Relaxed point defects in MgF2 (Pbcn)

Each is one defect in a periodic cell, named by the atoms that it adds and removes. Nearby atoms may have rearranged, and its site needn't be the most stable one. Unless it was free, the lattice is the bulk crystal's, which may come from another functional.

One interstitial Si atom (F64Mg32Si, charge +2), loosely relaxed in r2SCAN:
97
Lattice="9.1637 -5.5541 0 9.1637 5.5541 0 0 -5.5541 10.0897" pbc="T T T"
F 5.856 -3.396 0.433
F 10.39 -3.39 0.411
F 5.678 -0.615 0.405
F 10.195 -0.604 0.401
F 10.411 2.209 0.417
F 1.115 -0.584 0.487
F 14.814 -0.578 0.473
F 5.857 2.141 0.509
Mg 16.06 -1.875 1.246
Mg 9.171 0.922 1.196
Mg 9.175 -4.629 1.288
Mg 2.341 -1.884 1.291
Mg 6.903 -1.891 1.255
Mg 11.427 -1.874 1.262
Mg 4.613 0.875 1.257
Mg 13.774 0.919 1.307
F 12.544 -3.385 2.033
F 3.572 -0.606 2.107
F 8.131 -0.596 2.071
F 12.69 -0.621 2.075
F 17.291 -0.602 2.078
F 7.998 2.194 2.08
F 12.583 2.195 2.147
F 7.952 -3.376 2.163
F 5.641 -4.96 2.933
F 10.246 -4.914 2.926
F 15.046 -2.153 2.921
F 5.706 0.642 2.914
F 10.263 0.671 2.874
F 1.329 -2.133 2.974
F 5.894 -2.13 2.966
F 10.429 -2.144 2.959
Mg 9.183 -6.436 3.707
Mg 11.579 -3.698 3.681
Mg 13.768 -0.937 3.7
Mg 4.652 -0.833 3.72
Mg 9.236 -0.787 3.662
Mg 6.941 1.919 3.746
Mg 6.833 -3.712 3.762
Mg 11.522 1.885 3.752
F 12.807 -4.936 4.598
F 12.593 -2.196 4.596
F 17.163 -2.143 4.623
F 12.608 0.485 4.601
F 8.202 0.639 4.609
F 8.169 -4.861 4.651
F 3.483 -2.146 4.743
F 7.924 -2.054 4.756
F 5.542 -3.615 5.26
F 5.655 -6.314 5.402
F 10.275 -6.301 5.356
F 10.721 -3.635 5.392
F 1.329 -3.507 5.437
F 15.089 -3.462 5.446
F 10.136 -0.845 5.49
F 5.639 -0.695 5.462
Mg 4.531 -4.979 6.233
Mg 9.422 -4.835 6.229
Mg 6.941 -7.491 6.292
Mg 11.373 -7.527 6.279
Mg 13.828 -4.657 6.281
Si 8.485 -2.378 6.349
Mg 11.577 -2.051 6.272
Mg 9.205 0.901 6.28
Mg 5.054 -2.195 6.46
F 7.036 -2.969 6.949
F 12.812 -6.36 7.086
F 8.193 -6.163 7.099
F 3.484 -3.423 7.054
F 8.212 -0.842 7.072
F 12.575 -3.486 7.213
F 17.114 -3.477 7.159
F 12.689 -0.75 7.18
F 10.407 -7.731 7.94
F 5.619 -4.945 7.913
F 5.869 -7.694 7.961
F 10.325 -4.954 7.971
F 1.069 -4.916 7.952
F 14.794 -4.944 8.006
F 10.504 -2.064 8.04
F 5.452 -2.195 8.331
Mg 9.175 -6.417 8.824
Mg 16.044 -3.644 8.844
Mg 4.623 -6.451 8.854
Mg 2.305 -3.638 8.862
Mg 6.719 -3.636 8.901
Mg 11.478 -3.603 8.872
Mg 13.657 -6.288 9.003
Mg 9.274 -0.827 8.965
F 3.585 -4.882 9.637
F 8.128 -4.836 9.564
F 7.905 -2.111 9.57
F 7.941 -7.678 9.662
F 12.399 -7.615 9.665
F 17.316 -4.909 9.664
F 12.547 -2.118 9.714
F 12.675 -4.832 9.758

One interstitial Si atom (F64Mg32Si, charge +4), loosely relaxed in r2SCAN:
97
Lattice="9.1637 -5.5541 0 9.1637 5.5541 0 0 -5.5541 10.0897" pbc="T T T"
F 10.387 2.208 0.341
F 10.39 -3.367 0.398
F 5.645 -0.619 0.447
F 10.229 -0.59 0.393
F 5.858 2.188 0.421
F 5.784 -3.372 0.482
F 1.091 -0.554 0.453
F 14.861 -0.602 0.476
Mg 2.321 -1.875 1.233
Mg 11.47 -1.863 1.207
Mg 4.624 0.922 1.219
Mg 9.167 0.942 1.18
Mg 9.157 -4.59 1.314
Mg 6.852 -1.893 1.303
Mg 16.082 -1.891 1.271
Mg 13.77 0.873 1.301
F 12.55 -3.358 2.006
F 8.089 -0.559 2.027
F 3.532 -0.573 2.074
F 12.687 -0.624 2.094
F 17.293 -0.596 2.086
F 7.999 2.191 2.107
F 12.566 2.194 2.08
F 7.95 -3.339 2.215
F 15.056 -2.142 2.944
F 5.652 0.69 2.905
F 10.267 0.672 2.869
F 5.599 -4.929 2.982
F 10.194 -4.889 2.98
F 1.353 -2.125 2.963
F 10.425 -2.138 2.96
F 5.916 -2.107 3.07
Mg 9.194 -0.771 3.549
Mg 11.554 -3.703 3.596
Mg 9.167 -6.486 3.704
Mg 13.763 -0.935 3.701
Mg 4.607 -0.774 3.678
Mg 11.55 1.884 3.719
Mg 6.845 -3.733 3.789
Mg 6.927 1.901 3.755
F 12.655 -4.913 4.649
F 12.505 -2.241 4.564
F 8.239 0.602 4.636
F 8.112 -4.954 4.666
F 17.169 -2.203 4.7
F 12.633 0.502 4.669
F 3.558 -2.157 4.761
F 8.168 -2.12 4.876
F 5.559 -6.356 5.448
F 10.258 -6.252 5.379
F 1.362 -3.474 5.416
F 15.011 -3.461 5.423
F 5.629 -0.609 5.383
F 5.821 -3.592 5.477
F 10.117 -0.968 5.577
F 10.102 -3.306 5.652
Mg 6.829 -7.545 6.316
Mg 11.375 -7.491 6.289
Mg 9.135 -5.042 6.309
Mg 4.615 -4.9 6.293
Mg 13.811 -4.68 6.289
Mg 4.99 -2.117 6.304
Si 9.028 -2.123 6.292
Mg 11.876 -1.948 6.295
Mg 9.141 1.13 6.29
F 8.146 -3.338 7
F 8.211 -0.888 7.024
F 12.839 -6.358 7.089
F 3.52 -3.379 7.055
F 8.073 -6.32 7.205
F 12.434 -3.538 7.151
F 16.997 -3.467 7.219
F 12.674 -0.603 7.262
F 10.125 -2.106 7.649
F 10.382 -7.765 7.927
F 10.233 -4.986 7.926
F 1.004 -4.935 7.911
F 5.703 -4.94 7.945
F 5.724 -7.733 7.964
F 14.786 -4.944 7.996
F 5.792 -2.175 8.02
Mg 2.304 -3.661 8.846
Mg 9.14 -6.498 8.892
Mg 4.624 -6.423 8.907
Mg 11.491 -3.807 8.898
Mg 6.833 -3.636 8.868
Mg 15.948 -3.619 8.9
Mg 13.817 -6.412 8.962
Mg 9.146 -0.721 9.008
F 12.394 -2.125 9.534
F 12.496 -7.678 9.608
F 3.575 -4.887 9.639
F 8.148 -4.866 9.578
F 7.946 -2.107 9.598
F 7.87 -7.693 9.711
F 12.737 -4.959 9.719
F 17.253 -4.846 9.714

One interstitial Si atom (F64Mg32Si), loosely relaxed in r2SCAN:
97
Lattice="9.1637 -5.5541 0 9.1637 5.5541 0 0 -5.5541 10.0897" pbc="T T T"
F 10.118 4.785 0.172
F 10.354 2.037 0.342
F 5.824 2.122 0.321
F 5.801 -3.394 0.396
F 10.381 -3.446 0.421
F 10.176 -0.659 0.403
F 14.741 -0.662 0.415
F 5.542 -0.65 0.465
Mg 8.976 -4.821 1.108
Mg 15.955 -1.974 1.224
Mg 11.472 -1.852 1.232
Mg 13.723 0.91 1.216
Mg 4.595 0.961 1.217
Mg 11.272 3.55 1.156
Mg 6.849 -1.897 1.257
Mg 9.122 0.835 1.275
F 7.912 -3.433 2.047
F 12.881 -3.032 1.997
F 8.105 -0.677 2.124
F 17.129 -0.714 2.079
F 3.273 -0.549 2.063
F 12.68 -0.497 2.135
F 7.82 2.071 2.092
F 12.491 2.216 2.059
Si 10.905 -5.024 2.682
F 10.226 3.164 2.806
F 5.664 -4.829 2.877
F 5.805 -2.099 2.947
F 5.579 0.615 2.89
F 10.207 0.62 2.922
F 15 -2.095 2.991
F 10.566 -1.974 2.99
Mg 11.462 1.893 3.745
Mg 9.059 -6.626 3.768
Mg 6.923 -3.63 3.753
Mg 9.188 -0.857 3.789
Mg 13.842 -0.715 3.763
Mg 6.803 1.883 3.803
Mg 11.877 -3.259 3.864
Mg 4.592 -0.846 3.864
F 10.933 -5.997 4.055
F 8.248 -4.905 4.512
F 17.007 -2.21 4.649
F 7.954 -2.147 4.6
F 8.091 0.636 4.6
F 12.75 0.726 4.616
F 12.951 -4.73 4.693
F 3.378 -2.163 4.65
F 12.676 -1.875 4.81
F 1.253 -3.448 5.413
F 5.862 -3.421 5.432
F 5.707 -6.091 5.459
F 10.533 -3.398 5.462
F 15.007 -3.395 5.529
F 5.666 -0.634 5.488
F 10.209 -0.624 5.474
F 9.803 -6.485 5.865
Mg 11.395 -7.482 6.328
Mg 6.863 -7.406 6.337
Mg 9.186 -4.68 6.276
Mg 4.577 -4.644 6.318
Mg 6.875 -1.925 6.267
Mg 9.133 0.913 6.268
Mg 13.799 -4.661 6.394
Mg 11.45 -1.847 6.372
F 12.673 -6.183 7.123
F 7.953 -3.385 7.106
F 8.065 -0.613 7.054
F 3.311 -3.406 7.161
F 12.531 -3.381 7.181
F 17.084 -3.366 7.158
F 12.668 -0.577 7.195
F 7.9 -6.054 7.288
F 1.004 -4.922 7.935
F 10.357 -2.179 7.944
F 5.816 -2.147 7.935
F 5.766 -7.675 7.99
F 10.365 -7.729 8.045
F 5.566 -4.884 8.015
F 10.189 -4.92 7.972
F 14.798 -4.925 8.03
Mg 9.068 -0.914 8.682
Mg 13.731 -6.454 8.809
Mg 9.124 -6.414 8.806
Mg 2.238 -3.664 8.827
Mg 6.894 -3.678 8.766
Mg 11.434 -3.678 8.788
Mg 16 -3.597 8.804
Mg 4.535 -6.41 8.851
F 17.176 -4.955 9.547
F 12.466 -7.683 9.623
F 12.677 -4.921 9.644
F 7.871 -2.15 9.624
F 7.885 -7.683 9.671
F 3.475 -4.905 9.715
F 8.073 -4.925 9.702
F 12.449 -2.147 9.658

One interstitial Si atom (F64Mg32Si, charge -2), loosely relaxed in r2SCAN:
97
Lattice="9.1637 -5.5541 0 9.1637 5.5541 0 0 -5.5541 10.0897" pbc="T T T"
F 5.868 -0.474 0.131
F 9.972 4.732 0.092
F 10.328 -3.418 0.449
F 5.745 -3.327 0.407
F 10.181 -0.618 0.434
F 14.693 -0.62 0.449
F 5.682 2.136 0.386
F 10.41 2.116 0.373
Mg 9.014 -4.85 1.157
Mg 15.882 -1.968 1.246
Mg 2.233 -1.797 1.171
Mg 13.673 0.967 1.249
Mg 6.727 -1.795 1.291
Mg 11.431 -1.848 1.294
Mg 9.167 0.931 1.313
Mg 4.339 0.893 1.365
F 4.274 -1.114 1.783
F 7.871 -3.444 2.017
F 12.849 -2.883 2.115
F 17.059 -0.677 2.063
F 8.097 -0.635 2.116
F 12.605 -0.44 2.101
F 7.752 2.07 2.052
F 12.398 2.181 2.1
Si 11.1 -5.241 2.533
F 5.585 -4.822 2.915
F 10.014 3.045 2.851
F 10.471 -2.024 3.006
F 15.019 -2.05 3.03
F 10.204 0.583 2.968
F 5.564 0.681 2.988
F 5.984 -2.111 3.125
F 2.544 -1.054 3.615
Mg 9.137 -6.484 3.696
Mg 13.718 -0.785 3.727
Mg 6.955 -3.675 3.753
Mg 4.526 -0.911 3.812
Mg 9.145 -0.861 3.798
Mg 6.814 1.93 3.796
Mg 11.41 1.966 3.773
Mg 11.658 -3.417 3.924
F 8.113 -4.959 4.63
F 12.619 0.63 4.6
F 8.084 0.667 4.601
F 8.013 -2.184 4.676
F 17.07 -2.142 4.652
F 12.845 -4.752 4.821
F 12.567 -1.97 4.767
F 3.627 -2.451 4.958
F 5.602 -6.139 5.428
F 5.924 -3.499 5.455
F 1.228 -3.389 5.468
F 15.022 -3.39 5.524
F 10.443 -3.343 5.542
F 5.644 -0.643 5.502
F 10.174 -0.595 5.497
F 10.132 -6.258 5.557
Mg 4.5 -4.592 6.24
Mg 11.462 -7.464 6.341
Mg 6.848 -7.379 6.288
Mg 9.181 -4.668 6.277
Mg 6.833 -1.967 6.272
Mg 9.108 0.933 6.271
Mg 13.812 -4.658 6.407
Mg 11.435 -1.832 6.367
F 7.998 -0.6 7.032
F 12.684 -6.171 7.19
F 8.059 -6.135 7.192
F 7.924 -3.401 7.187
F 12.522 -3.366 7.189
F 17.058 -3.359 7.157
F 12.654 -0.566 7.155
F 3.264 -3.435 7.251
F 5.781 -7.651 7.945
F 0.939 -4.893 7.944
F 5.595 -4.868 7.865
F 10.311 -2.151 7.924
F 5.754 -2.137 7.95
F 10.339 -7.68 8.002
F 10.218 -4.914 7.966
F 14.794 -4.893 8.063
Mg 8.958 -0.922 8.659
Mg 4.574 -6.343 8.809
Mg 6.786 -3.705 8.847
Mg 11.415 -3.612 8.801
Mg 15.996 -3.543 8.838
Mg 9.134 -6.378 8.852
Mg 13.7 -6.429 8.858
Mg 2.185 -3.66 8.87
F 3.524 -4.866 9.613
F 12.667 -4.867 9.647
F 17.14 -4.916 9.575
F 7.736 -2.129 9.623
F 12.46 -2.091 9.569
F 7.9 -7.659 9.686
F 12.394 -7.64 9.654
F 8.164 -4.83 9.673

One interstitial Si atom (F64Mg32Si, charge -1, atomic moments summing to 0.4 μB), loosely relaxed in r2SCAN:
97
Lattice="9.1637 -5.5541 0 9.1637 5.5541 0 0 -5.5541 10.0897" pbc="T T T"
F 10.068 4.78 0.175
F 5.747 -0.54 0.307
F 5.742 2.13 0.337
F 5.774 -3.358 0.405
F 10.324 -3.424 0.438
F 10.186 -0.63 0.415
F 14.705 -0.645 0.431
F 10.385 2.088 0.364
Mg 8.965 -4.832 1.138
Mg 15.893 -1.984 1.234
Mg 2.183 -1.899 1.211
Mg 13.69 0.939 1.236
Mg 6.835 -1.854 1.264
Mg 11.45 -1.857 1.265
Mg 4.505 0.907 1.279
Mg 9.15 0.894 1.301
F 3.848 -0.89 1.819
F 7.888 -3.429 2.042
F 17.044 -0.693 2.046
F 12.861 -2.988 2.054
F 8.123 -0.658 2.121
F 12.652 -0.49 2.125
F 7.763 2.061 2.073
F 12.435 2.175 2.111
Si 10.873 -5.099 2.741
F 10.08 3.084 2.787
F 5.614 -4.818 2.898
F 5.565 0.647 2.945
F 5.86 -2.098 2.987
F 14.999 -2.077 3.023
F 10.529 -2.008 3.002
F 10.212 0.59 2.955
F 2.392 -0.876 3.649
Mg 9.023 -6.554 3.708
Mg 6.903 -3.627 3.757
Mg 4.477 -0.887 3.807
Mg 9.173 -0.865 3.801
Mg 13.79 -0.734 3.76
Mg 6.798 1.89 3.809
Mg 11.422 1.918 3.78
Mg 11.811 -3.311 3.893
F 8.09 -4.935 4.599
F 7.963 -2.156 4.627
F 8.088 0.644 4.608
F 12.672 0.661 4.627
F 17.036 -2.19 4.663
F 12.901 -4.71 4.765
F 12.639 -1.908 4.805
F 3.545 -2.373 4.852
F 1.217 -3.4 5.446
F 5.652 -6.115 5.461
F 5.877 -3.452 5.455
F 15.015 -3.395 5.536
F 10.491 -3.335 5.504
F 5.634 -0.642 5.472
F 10.194 -0.601 5.494
F 10.066 -6.281 5.558
Mg 9.188 -4.656 6.245
Mg 11.436 -7.467 6.323
Mg 6.85 -7.396 6.32
Mg 4.537 -4.622 6.296
Mg 6.841 -1.933 6.266
Mg 9.115 0.92 6.279
Mg 13.807 -4.666 6.403
Mg 11.449 -1.83 6.385
F 7.936 -3.391 7.14
F 8.036 -0.614 7.059
F 12.679 -6.176 7.16
F 8.045 -6.124 7.19
F 3.281 -3.425 7.221
F 12.53 -3.373 7.191
F 17.063 -3.371 7.162
F 12.665 -0.57 7.198
F 5.597 -4.883 7.949
F 10.21 -4.907 7.95
F 10.338 -2.153 7.95
F 5.785 -2.136 7.946
F 5.782 -7.651 7.981
F 10.346 -7.686 7.99
F 0.966 -4.904 7.952
F 14.795 -4.911 8.051
Mg 9.028 -0.912 8.698
Mg 9.14 -6.381 8.823
Mg 13.707 -6.441 8.835
Mg 6.848 -3.674 8.797
Mg 11.426 -3.637 8.803
Mg 15.995 -3.569 8.821
Mg 4.556 -6.376 8.856
Mg 2.198 -3.654 8.853
F 12.416 -7.661 9.639
F 12.668 -4.897 9.65
F 17.153 -4.936 9.565
F 7.811 -2.137 9.635
F 12.458 -2.129 9.619
F 7.904 -7.666 9.67
F 3.483 -4.884 9.679
F 8.125 -4.872 9.678

One interstitial Si atom (F64Mg32Si, charge +1, atomic moments summing to 0.5 μB), loosely relaxed in r2SCAN:
97
Lattice="9.1637 -5.5541 0 9.1637 5.5541 0 0 -5.5541 10.0897" pbc="T T T"
F 5.854 -3.415 0.41
F 10.414 -3.404 0.437
F 5.681 -0.638 0.41
F 10.178 -0.623 0.411
F 10.417 2.171 0.422
F 1.112 -0.608 0.46
F 14.809 -0.601 0.476
F 5.899 2.105 0.507
Mg 16.072 -1.897 1.245
Mg 9.158 0.893 1.206
Mg 9.194 -4.658 1.289
Mg 2.332 -1.906 1.27
Mg 6.908 -1.92 1.258
Mg 11.409 -1.875 1.294
Mg 4.624 0.869 1.254
Mg 13.778 0.915 1.307
F 7.943 -3.416 2.129
F 12.545 -3.396 2.057
F 3.564 -0.619 2.088
F 8.129 -0.627 2.1
F 12.692 -0.627 2.087
F 17.314 -0.644 2.063
F 7.997 2.168 2.092
F 12.571 2.177 2.148
F 5.656 -4.977 2.924
F 10.26 -4.935 2.922
F 5.859 -2.162 2.946
F 15.041 -2.174 2.916
F 5.694 0.628 2.913
F 10.25 0.655 2.863
F 10.419 -2.154 2.969
F 1.338 -2.149 2.965
Mg 9.187 -6.471 3.703
Mg 11.548 -3.689 3.71
Mg 13.771 -0.949 3.711
Mg 4.633 -0.844 3.708
Mg 9.236 -0.803 3.733
Mg 6.859 -3.733 3.762
Mg 6.944 1.886 3.755
Mg 11.499 1.852 3.763
F 8.147 -4.989 4.568
F 12.766 -4.94 4.59
F 7.957 -2.223 4.611
F 12.571 -2.192 4.611
F 17.157 -2.178 4.607
F 12.687 0.531 4.574
F 8.175 0.612 4.625
F 3.49 -2.158 4.745
F 10.283 -6.297 5.349
F 5.621 -3.624 5.319
F 5.661 -6.329 5.4
F 10.63 -3.604 5.396
F 1.289 -3.453 5.423
F 15.072 -3.465 5.44
F 5.592 -0.668 5.429
F 10.366 -0.571 5.377
Mg 4.553 -4.976 6.234
Mg 9.34 -4.889 6.235
Mg 6.942 -7.514 6.281
Mg 11.36 -7.528 6.281
Mg 13.797 -4.64 6.271
Si 8.491 -2.487 6.321
Mg 11.479 -1.974 6.273
Mg 9.228 0.867 6.317
Mg 5.051 -2.169 6.462
F 3.475 -3.43 7.02
F 6.951 -2.454 6.957
F 12.805 -6.357 7.085
F 8.187 -6.239 7.115
F 12.534 -3.471 7.177
F 17.151 -3.408 7.158
F 12.717 -0.752 7.178
F 8.215 -0.471 7.295
F 5.683 -4.941 7.884
F 5.864 -7.717 7.955
F 10.437 -7.716 7.963
F 10.337 -4.991 7.968
F 1.184 -4.868 7.986
F 14.758 -4.949 8.004
F 10.51 -2.076 8.076
F 5.288 -2.32 8.395
Mg 4.643 -6.458 8.843
Mg 9.175 -6.428 8.824
Mg 16.07 -3.671 8.817
Mg 2.345 -3.611 8.879
Mg 6.754 -3.595 8.857
Mg 11.469 -3.61 8.853
Mg 9.254 -0.779 8.901
Mg 13.65 -6.295 9.01
F 3.632 -4.868 9.629
F 8.129 -4.841 9.567
F 7.896 -2.099 9.58
F 7.939 -7.679 9.665
F 12.374 -7.584 9.715
F 17.327 -4.874 9.717
F 12.564 -2.129 9.712
F 12.671 -4.832 9.758

One interstitial Si atom (F64Mg32Si, charge +3, atomic moments summing to 0.7 μB), loosely relaxed in r2SCAN:
97
Lattice="9.1637 -5.5541 0 9.1637 5.5541 0 0 -5.5541 10.0897" pbc="T T T"
F 10.395 -3.379 0.399
F 5.655 -0.615 0.429
F 10.219 -0.607 0.401
F 5.835 2.179 0.42
F 10.408 2.203 0.401
F 5.819 -3.394 0.46
F 1.119 -0.562 0.499
F 14.837 -0.602 0.453
Mg 11.457 -1.885 1.233
Mg 4.599 0.915 1.23
Mg 9.169 0.931 1.185
Mg 9.164 -4.603 1.305
Mg 2.344 -1.883 1.267
Mg 6.865 -1.893 1.286
Mg 16.065 -1.888 1.252
Mg 13.758 0.881 1.282
F 8.105 -0.575 2.05
F 12.517 -3.384 2.065
F 3.559 -0.592 2.085
F 12.685 -0.629 2.084
F 17.285 -0.602 2.076
F 7.984 2.189 2.084
F 12.583 2.19 2.113
F 7.938 -3.36 2.194
F 10.208 -4.901 2.949
F 15.032 -2.143 2.919
F 5.672 0.684 2.895
F 10.266 0.697 2.867
F 5.603 -4.945 2.951
F 1.354 -2.121 2.975
F 5.898 -2.113 3.04
F 10.407 -2.12 2.953
Mg 9.219 -0.741 3.594
Mg 9.172 -6.46 3.699
Mg 11.497 -3.68 3.707
Mg 13.747 -0.938 3.715
Mg 4.626 -0.767 3.691
Mg 6.92 1.924 3.743
Mg 11.545 1.893 3.734
Mg 6.825 -3.738 3.776
F 8.129 -4.917 4.65
F 12.71 -4.914 4.635
F 12.507 -2.188 4.615
F 12.654 0.54 4.637
F 8.19 0.638 4.616
F 17.16 -2.171 4.651
F 3.544 -2.147 4.767
F 8.017 -2.079 4.814
F 5.624 -6.326 5.413
F 10.257 -6.285 5.366
F 1.348 -3.468 5.419
F 10.422 -3.546 5.439
F 15.04 -3.45 5.424
F 5.629 -0.624 5.41
F 5.764 -3.599 5.451
F 10.084 -0.775 5.511
Mg 6.877 -7.523 6.3
Mg 11.358 -7.498 6.295
Mg 4.584 -4.952 6.278
Mg 9.237 -4.956 6.268
Mg 13.812 -4.645 6.287
Mg 4.95 -2.134 6.311
Si 8.781 -2.115 6.286
Mg 11.624 -2.018 6.314
Mg 9.176 1.043 6.274
F 7.939 -3.401 7.009
F 12.817 -6.361 7.092
F 3.498 -3.405 7.056
F 8.115 -0.837 7.087
F 8.136 -6.276 7.154
F 12.495 -3.512 7.182
F 17.055 -3.468 7.187
F 12.678 -0.707 7.206
F 10.399 -7.752 7.948
F 10.248 -4.964 7.944
F 1.024 -4.93 7.93
F 5.668 -4.949 7.936
F 5.803 -7.719 7.967
F 14.797 -4.942 7.99
F 5.741 -2.177 8.035
F 10.352 -2.102 7.989
Mg 2.302 -3.662 8.848
Mg 9.154 -6.466 8.866
Mg 4.622 -6.448 8.877
Mg 13.773 -6.381 8.948
Mg 11.465 -3.69 8.876
Mg 6.811 -3.648 8.861
Mg 16.001 -3.637 8.875
Mg 9.235 -0.789 9.023
F 12.494 -7.681 9.631
F 3.57 -4.899 9.63
F 8.137 -4.87 9.589
F 7.931 -2.116 9.6
F 12.491 -2.136 9.645
F 7.907 -7.695 9.699
F 12.702 -4.92 9.702
F 17.292 -4.885 9.691
